Relaxed structures from a DFT study of Si in place of Hf paired with a vacancy of O at the 180° domain wall on (010) in polar orthorhombic (Pca21) Hf0.5Zr0.5O2

They can include metastable forms and reference structures, such as a clean host or a free molecule. Learned potentials proposed many of the starting structures, and made any amorphous part.

The defect with the wall at one place (Hf27O111SiZr28), relaxed in r2SCAN+rVV10:
167
Lattice="5.0629 5.2509 0 -5.0629 5.2509 0 0.001 0.0001 35.2089" pbc="T T T"
O -1.219 1.379 0.22
O -3.767 6.511 0.223
O 1.296 6.512 0.223
O -1.219 6.63 0.22
Hf 0.076 2.81 1.152
Zr -2.457 5.081 1.157
Zr 2.606 5.081 1.157
Hf 0.076 8.061 1.152
O -3.112 3.28 2.116
O 1.951 3.28 2.115
O -0.571 4.561 2.144
O -0.571 9.812 2.144
O -0.552 1.935 2.883
O -3.095 5.909 2.908
O 1.968 5.909 2.907
O -0.551 7.186 2.883
Hf 0.111 0.177 3.859
Hf 0.111 5.428 3.859
Zr -2.42 7.714 3.851
Zr 2.643 7.714 3.851
O -1.145 3.862 4.834
O -3.692 4.026 4.833
O 1.371 4.026 4.831
O -1.145 9.113 4.835
O -1.142 1.234 5.236
O -1.142 6.485 5.236
O -3.689 6.654 5.237
O 1.374 6.654 5.238
Hf 0.113 2.801 6.198
Zr -2.418 5.092 6.205
Zr 2.644 5.092 6.205
Hf 0.113 8.052 6.199
O -3.115 3.303 7.186
O 1.948 3.301 7.184
O -0.57 4.543 7.21
O -0.573 9.792 7.213
O -0.563 1.917 7.904
O -3.103 5.928 7.93
O 1.959 5.926 7.931
O -0.561 7.17 7.905
Hf 0.129 0.176 8.902
Hf 0.128 5.424 8.903
Zr -2.4 7.722 8.895
Zr 2.663 7.72 8.896
O -1.125 3.853 9.884
O -3.672 4.039 9.889
O 1.393 4.037 9.884
O -1.122 9.108 9.895
O -1.119 1.224 10.28
O -1.119 6.483 10.277
O -3.666 6.664 10.274
O 1.396 6.664 10.278
Hf 0.136 8.052 11.245
Hf 0.135 2.797 11.252
Zr -2.396 5.1 11.255
Zr 2.661 5.093 11.258
O -3.107 3.317 12.243
O 1.961 3.306 12.242
O -0.557 4.545 12.248
O -0.584 9.772 12.303
O -0.557 1.914 12.946
O -3.096 5.945 12.968
O 1.966 5.941 12.967
O -0.539 7.172 12.95
Hf 0.144 5.415 13.94
Zr 2.669 7.718 13.942
Hf 0.16 0.172 13.955
Zr -2.345 7.736 13.951
O -1.106 3.846 14.909
O -3.647 4.058 14.948
O 1.427 4.055 14.921
O -1.083 9.078 15.062
O -1.098 1.209 15.314
O -1.102 6.433 15.297
O -3.628 6.689 15.312
O 1.412 6.652 15.335
Hf 0.158 2.805 16.245
Zr -2.393 5.101 16.311
Zr 2.666 5.123 16.323
Hf 0.172 8.009 16.385
O -3.059 3.236 17.239
O 1.898 3.405 17.297
O -0.641 4.452 17.324
O -0.536 9.783 17.568
O -0.443 1.786 17.915
O -0.763 7.076 17.897
O -3.316 5.856 18.007
Si -4.848 5.469 18.782
Zr 2.789 7.563 18.839
Hf 0.132 5.423 18.919
Zr -2.494 7.688 18.98
O -4.038 4.275 19.832
O 1.294 4.094 19.933
O 4.033 6.039 19.924
O -1.284 3.671 20.004
O 1.456 6.714 20.187
O -1.387 8.773 20.191
O -1.119 6.303 20.29
O 1.365 1.492 20.364
Zr -2.556 5.088 21.229
Hf 0.119 2.857 21.339
Zr 2.72 5.059 21.264
Hf 0.095 7.99 21.268
O -3.174 3.317 22.192
O 1.847 3.37 22.33
O -0.668 4.536 22.305
O -0.596 9.757 22.308
O -0.72 1.84 22.868
O -3.184 5.939 23
O 1.852 5.951 22.955
O -0.645 7.173 22.986
Zr 2.554 7.702 23.933
Hf 0.049 0.172 23.979
Hf 0.041 5.423 23.957
Zr -2.48 7.704 23.984
O 1.274 3.893 24.94
O -1.244 3.983 24.922
O 3.822 4.003 24.94
O 1.272 9.14 24.904
O -1.215 1.274 25.323
O 1.309 6.634 25.348
O 1.301 1.379 25.359
O -1.208 6.502 25.367
Hf 0.01 2.811 26.296
Zr -2.511 5.072 26.299
Zr 2.542 5.088 26.298
Hf 0.016 8.056 26.296
O -1.857 3.279 27.261
O -4.395 4.558 27.279
O 0.665 4.561 27.291
O -1.855 8.53 27.26
O 0.653 1.935 28.027
O 3.206 5.909 28.043
O 0.657 7.185 28.025
O -1.866 5.903 28.05
Hf 0.002 0.177 28.999
Hf -0.002 5.428 29.005
Zr -2.532 7.71 28.992
Zr 2.532 7.709 28.999
O 1.262 3.865 29.971
O -1.255 4.017 29.968
O 3.808 4.019 29.967
O 1.262 9.116 29.968
O -1.258 1.392 30.383
O -3.805 6.488 30.382
O 1.259 6.489 30.382
O -1.258 6.645 30.384
Hf 0.006 2.801 31.337
Zr -2.527 5.086 31.345
Zr 2.537 5.085 31.344
Hf 0.005 8.053 31.337
O -1.855 3.282 32.299
O 0.664 4.558 32.325
O -1.854 8.533 32.3
O 0.664 9.81 32.324
O 0.677 1.938 33.067
O -1.846 5.902 33.095
O 3.217 5.902 33.095
O 0.676 7.189 33.066
Hf 0.032 0.185 34.045
Hf 0.032 5.436 34.044
Zr -2.498 7.706 34.039
Zr 2.565 7.705 34.038
O -1.19 3.887 34.986
O -3.738 4.003 34.988
O 1.325 4.003 34.988
O -1.19 9.138 34.986
